Relaxed structures from a DFT study of the reaction OH* + aniline → NHPh* + H2O (surface group's replacement) on hydroxylated monoclinic ZrO2(-111), with 4.5 bridging OH per nm²

They can include metastable forms and reference structures, such as a clean host or a free molecule. Learned potentials proposed many of the starting structures, and made any amorphous part.

A slab (C6H17NO77Zr36), relaxed in r2SCAN+rVV10 with the first 45 atoms held:
137
Lattice="11.9703 0 0 -4.9808 11.1149 0 0 0 27.5" pbc="T T F"
H 0.136 2.003 6.001
H 6.455 5.707 6.001
H 0.808 9.414 6
H 7.439 2.71 6.131
H 1.79 6.416 6.131
H -3.862 10.115 6.135
O -0.314 2.757 6.399
O 6.005 6.461 6.4
O 0.357 10.167 6.4
O 7.946 3.331 6.665
O 2.297 7.037 6.664
O -3.355 10.739 6.665
O 10.665 0.424 7.316
O 5.014 4.129 7.315
O -0.636 7.834 7.316
O 4.15 0.677 7.63
O 8.146 0.699 7.563
Zr 9.684 2.355 7.648
O -1.501 4.382 7.631
O 2.496 4.404 7.561
Zr 4.033 6.059 7.648
O -3.154 8.109 7.562
O 4.819 8.087 7.63
Zr -1.617 9.764 7.648
Zr 3.741 2.632 8.046
Zr -1.91 6.337 8.046
Zr 4.411 10.042 8.046
Zr 6.226 0.108 8.101
Zr 0.575 3.813 8.1
Zr 6.894 7.518 8.101
O 1.75 2.014 8.175
O 8.07 5.719 8.178
O 2.42 9.424 8.178
Zr 0.501 0.4 8.405
Zr 6.821 4.106 8.405
Zr 1.17 7.811 8.405
O 5.89 2.14 8.743
O 0.24 5.845 8.743
O 6.559 9.55 8.743
O -0.659 2.231 9.026
O 5.661 5.936 9.027
O 0.01 9.641 9.027
O 8.57 3.07 9.241
O 2.919 6.775 9.241
O -2.731 10.48 9.24
O 3.795 3.011 9.991
O -1.851 6.726 9.989
O 4.467 10.432 9.98
O 6.68 0.199 10.311
O 1.038 3.897 10.323
O 7.353 7.596 10.31
O 0.244 0.319 10.546
O 6.564 4.023 10.546
O 0.909 7.723 10.542
Zr 5.558 2.033 10.845
Zr -0.091 5.736 10.848
Zr 6.234 9.438 10.84
O 4.244 0.462 11.022
O -1.404 4.172 11.006
O 4.916 7.87 11.009
Zr 0.389 9.748 11.15
Zr -0.279 2.339 11.175
Zr 6.037 6.044 11.17
Zr 8.621 3.563 11.26
Zr 2.971 7.259 11.256
Zr -2.686 10.957 11.276
O 9.744 1.732 11.423
O 4.089 5.428 11.418
O -1.547 9.136 11.438
Zr 8.425 0.166 11.571
Zr 2.774 3.861 11.594
Zr -2.881 7.575 11.587
O 1.786 1.864 11.899
O 8.101 5.589 11.889
O 2.444 9.286 11.867
O 7.303 2.001 12.107
O 1.652 5.699 12.115
O -4 9.397 12.082
O 4.545 2.888 12.447
O -1.112 6.591 12.45
O 5.19 10.286 12.419
O -0.218 2.855 13.193
O 6.096 6.527 13.197
O 0.466 10.28 13.184
O 9 3.673 13.393
O 3.353 7.368 13.389
O -2.312 11.045 13.442
O 8.104 0.053 13.675
O 2.443 3.75 13.702
O -3.185 7.48 13.702
Zr 1.533 1.766 14.036
Zr 7.848 5.494 14.028
Zr 2.231 9.186 14.011
O 0.241 0.183 14.193
O 0.927 7.606 14.221
Zr 7.786 2.095 14.323
O 6.596 3.888 14.268
Zr 2.11 5.795 14.322
Zr 4.604 3.265 14.387
Zr -1.055 7.002 14.382
Zr -3.552 9.498 14.38
Zr 5.256 10.672 14.354
Zr -0.585 10.971 14.746
O 9.842 1.526 14.787
Zr -1.344 3.559 14.78
O 4.184 5.22 14.801
Zr 4.973 7.255 14.783
O 6.456 8.887 14.79
O 5.863 1.497 14.852
O 0.188 5.226 14.874
O -1.492 8.995 14.892
O 3.347 1.731 15.096
O -2.318 5.49 15.113
O 3.983 9.18 15.125
O 1.129 9.959 15.715
O 0.389 2.574 15.763
O 6.719 6.287 15.766
O 8.67 3.157 16.025
O 2.98 6.855 16.019
H 0.902 3.209 16.275
H 7.224 6.904 16.306
N -3.248 10.475 16.33
H 1.02 0.082 16.415
H 8.216 3.904 16.43
H 2.529 7.611 16.413
H 1.582 10.473 16.39
H -1.319 8.809 17.221
C -2.301 10.72 17.314
H 1.935 1.575 17.743
C -1.313 9.785 17.682
C 2.695 0.845 17.997
C -0.36 10.089 18.65
H 0.376 9.337 18.912
C 3.642 1.134 18.96
C 4.627 0.203 19.291
H 3.616 2.097 19.458
H 5.369 0.431 20.046

A slab (C6H17NO77Zr36), relaxed in r2SCAN+rVV10 with the first 45 atoms held:
137
Lattice="11.9703 0 0 -4.9808 11.1149 0 0 0 27.5" pbc="T T F"
H 0.136 2.003 6.001
H 6.455 5.707 6.001
H 0.808 9.414 6
H 7.439 2.71 6.131
H 1.79 6.416 6.131
H -3.862 10.115 6.135
O -0.314 2.757 6.399
O 6.005 6.461 6.4
O 0.357 10.167 6.4
O 7.946 3.331 6.665
O 2.297 7.037 6.664
O -3.355 10.739 6.665
O 10.665 0.424 7.316
O 5.014 4.129 7.315
O -0.636 7.834 7.316
O 4.15 0.677 7.63
O 8.146 0.699 7.563
Zr 9.684 2.355 7.648
O -1.501 4.382 7.631
O 2.496 4.404 7.561
Zr 4.033 6.059 7.648
O -3.154 8.109 7.562
O 4.819 8.087 7.63
Zr -1.617 9.764 7.648
Zr 3.741 2.632 8.046
Zr -1.91 6.337 8.046
Zr 4.411 10.042 8.046
Zr 6.226 0.108 8.101
Zr 0.575 3.813 8.1
Zr 6.894 7.518 8.101
O 1.75 2.014 8.175
O 8.07 5.719 8.178
O 2.42 9.424 8.178
Zr 0.501 0.4 8.405
Zr 6.821 4.106 8.405
Zr 1.17 7.811 8.405
O 5.89 2.14 8.743
O 0.24 5.845 8.743
O 6.559 9.55 8.743
O -0.659 2.231 9.026
O 5.661 5.936 9.027
O 0.01 9.641 9.027
O 8.57 3.07 9.241
O 2.919 6.775 9.241
O -2.731 10.48 9.24
O 3.798 3.012 9.987
O -1.851 6.722 9.989
O 4.466 10.426 9.988
O 6.686 0.196 10.32
O 1.034 3.903 10.315
O 7.356 7.605 10.317
O 0.24 0.316 10.544
O 6.562 4.018 10.546
O 0.91 7.726 10.548
Zr 5.564 2.029 10.844
Zr -0.089 5.737 10.845
Zr 6.23 9.441 10.843
O 4.247 0.463 11.012
O -1.406 4.169 11.006
O 4.917 7.873 11.008
Zr -0.286 2.342 11.168
Zr 6.037 6.045 11.169
Zr 0.389 9.752 11.181
Zr 8.62 3.556 11.261
Zr 2.969 7.265 11.26
Zr -2.682 10.97 11.257
O 9.742 1.725 11.424
O 4.093 5.431 11.419
O -1.556 9.138 11.428
Zr 8.422 0.154 11.591
Zr 2.774 3.865 11.579
Zr -2.874 7.568 11.586
O 1.771 1.881 11.878
O 8.098 5.579 11.882
O 2.451 9.286 11.881
O 7.304 1.992 12.116
O 1.653 5.699 12.11
O -3.998 9.405 12.107
O 4.538 2.878 12.44
O -1.115 6.578 12.447
O 5.206 10.289 12.44
O -0.226 2.851 13.196
O 6.099 6.538 13.195
O 0.465 10.263 13.21
O 8.997 3.664 13.395
O 3.352 7.365 13.391
O -2.312 11.09 13.383
O 8.095 0.044 13.705
O 2.443 3.757 13.683
O -3.208 7.456 13.691
Zr 1.52 1.788 14.02
Zr 7.85 5.484 14.022
Zr 2.207 9.173 14.038
O 0.262 0.185 14.234
O 0.94 7.587 14.214
Zr 7.771 2.088 14.326
O 6.59 3.88 14.259
Zr 2.122 5.787 14.314
Zr -3.544 9.499 14.314
Zr 4.602 3.261 14.376
Zr -1.054 6.977 14.385
Zr 5.27 10.673 14.378
O -1.463 8.947 14.749
O 9.84 1.522 14.792
Zr -1.349 3.547 14.79
O 4.19 5.217 14.788
Zr 4.98 7.245 14.787
Zr -0.708 10.968 14.771
O 5.843 1.486 14.865
O 0.204 5.213 14.885
O 6.521 8.906 14.866
O 3.315 1.777 15.119
O -2.321 5.469 15.116
O 4.018 9.161 15.105
O 0.389 2.566 15.764
O 6.72 6.268 15.764
N 1.102 9.973 15.922
O 8.652 3.145 16.031
O 3.024 6.854 16.019
O -2.675 10.546 16.008
H 1.549 10.859 16.158
H 0.903 3.189 16.29
H 7.232 6.89 16.292
H 1.855 0.166 16.439
H 8.198 3.897 16.427
H 0.517 7.394 16.547
H 2.623 7.605 16.472
C 0.505 9.479 17.098
C 0.181 8.124 17.274
H 5.38 0.307 18.016
C 0.142 10.37 18.122
C -0.512 7.697 18.398
H -0.747 6.643 18.503
C -0.545 9.935 19.245
C -0.891 8.597 19.387
H -0.818 10.652 20.011
H -1.434 8.259 20.261

A slab (C6H17NO77Zr36), relaxed in r2SCAN+rVV10 with the first 45 atoms held:
137
Lattice="11.9703 0 0 -4.9808 11.1149 0 0 0 27.5" pbc="T T F"
H 0.136 2.003 6.001
H 6.455 5.707 6.001
H 0.808 9.414 6
H 7.439 2.711 6.131
H 1.79 6.416 6.131
H -3.862 10.115 6.135
O -0.314 2.757 6.399
O 6.005 6.461 6.4
O 0.357 10.167 6.4
O 7.946 3.331 6.665
O 2.297 7.037 6.664
O -3.355 10.739 6.665
O 10.665 0.424 7.316
O 5.014 4.129 7.315
O -0.636 7.834 7.316
O 4.149 0.677 7.63
O 8.146 0.699 7.563
Zr 9.684 2.355 7.648
O -1.501 4.382 7.631
O 2.496 4.404 7.561
Zr 4.033 6.059 7.648
O -3.155 8.109 7.562
O 4.819 8.087 7.63
Zr -1.617 9.764 7.647
Zr 3.741 2.632 8.046
Zr -1.91 6.337 8.046
Zr 4.411 10.042 8.046
Zr 6.226 0.108 8.101
Zr 0.575 3.813 8.1
Zr 6.894 7.518 8.101
O 1.751 2.014 8.175
O 8.07 5.719 8.178
O 2.42 9.424 8.178
Zr 0.501 0.4 8.405
Zr 6.821 4.106 8.405
Zr 1.17 7.811 8.405
O 5.89 2.14 8.743
O 0.24 5.845 8.743
O 6.559 9.55 8.743
O -0.659 2.231 9.026
O 5.661 5.936 9.027
O 0.01 9.641 9.027
O 8.57 3.07 9.241
O 2.919 6.775 9.241
O -2.731 10.48 9.241
O 3.794 2.999 9.997
O -1.845 6.73 9.988
O 4.46 10.431 9.981
O 6.684 0.2 10.312
O 1.04 3.894 10.328
O 7.346 7.593 10.306
O 0.246 0.325 10.542
O 6.564 4.019 10.548
O 0.912 7.72 10.541
Zr 5.56 2.029 10.848
Zr -0.092 5.737 10.858
Zr 6.222 9.445 10.852
O 4.246 0.461 11.031
O -1.403 4.178 11.009
O 4.915 7.871 11.034
Zr 0.401 9.742 11.13
Zr -0.279 2.338 11.176
Zr 6.041 6.041 11.168
Zr 8.621 3.567 11.255
Zr 2.972 7.248 11.257
Zr -2.686 10.953 11.275
O 9.74 1.746 11.412
O 4.082 5.418 11.402
O -1.538 9.139 11.442
Zr 8.439 0.167 11.589
Zr 2.775 3.854 11.601
Zr -2.878 7.577 11.573
O 1.786 1.853 11.912
O 8.109 5.597 11.879
O 2.455 9.279 11.869
O 7.307 2.001 12.118
O 1.648 5.691 12.123
O -3.997 9.398 12.051
O 5.2 10.339 12.424
O 4.549 2.879 12.464
O -1.104 6.606 12.461
O -0.215 2.856 13.192
O 6.076 6.451 13.19
O 0.482 10.271 13.154
O 8.985 3.695 13.391
O 3.335 7.346 13.392
O -2.329 11.027 13.473
O 8.091 0.043 13.699
O 2.443 3.737 13.713
O -3.172 7.492 13.689
Zr 1.52 1.764 14.045
Zr 7.83 5.494 14.022
Zr 2.232 9.17 14.01
O 0.914 7.618 14.243
O 0.261 0.168 14.257
Zr 7.797 2.103 14.315
O 6.595 3.882 14.321
Zr 2.099 5.786 14.332
Zr 4.595 3.251 14.407
Zr -1.07 7.03 14.402
Zr -3.607 9.462 14.369
Zr 5.237 10.666 14.406
O 6.382 8.83 14.538
O 9.839 1.557 14.724
Zr -0.556 10.964 14.684
Zr -1.346 3.587 14.771
O 4.174 5.199 14.812
Zr 4.96 7.25 14.781
O 5.864 1.486 14.851
O 0.165 5.247 14.86
O -1.51 9.048 15.003
O 3.328 1.691 15.143
O -2.33 5.51 15.115
O 3.959 9.158 15.125
O 0.371 2.592 15.746
O 6.731 6.329 15.748
O 1.103 9.972 15.742
O 8.705 3.151 16.038
O 2.973 6.839 16.023
H 7.226 6.996 16.239
H 1.645 10.575 16.263
H 0.875 3.08 16.404
H 8.253 3.901 16.443
H 2.545 7.601 16.431
H 11.591 0.605 16.541
N -3.763 9.599 16.533
H -3.1 9 17.016
C 6.199 10.856 17.053
C 7.014 9.713 17.221
H 9.357 0.751 17.523
C 4.948 10.952 17.662
C 6.517 8.7 18.065
H 7.13 7.823 18.259
C 4.458 9.918 18.449
C 5.264 8.8 18.654
H 3.483 9.986 18.916
H 4.912 7.99 19.283
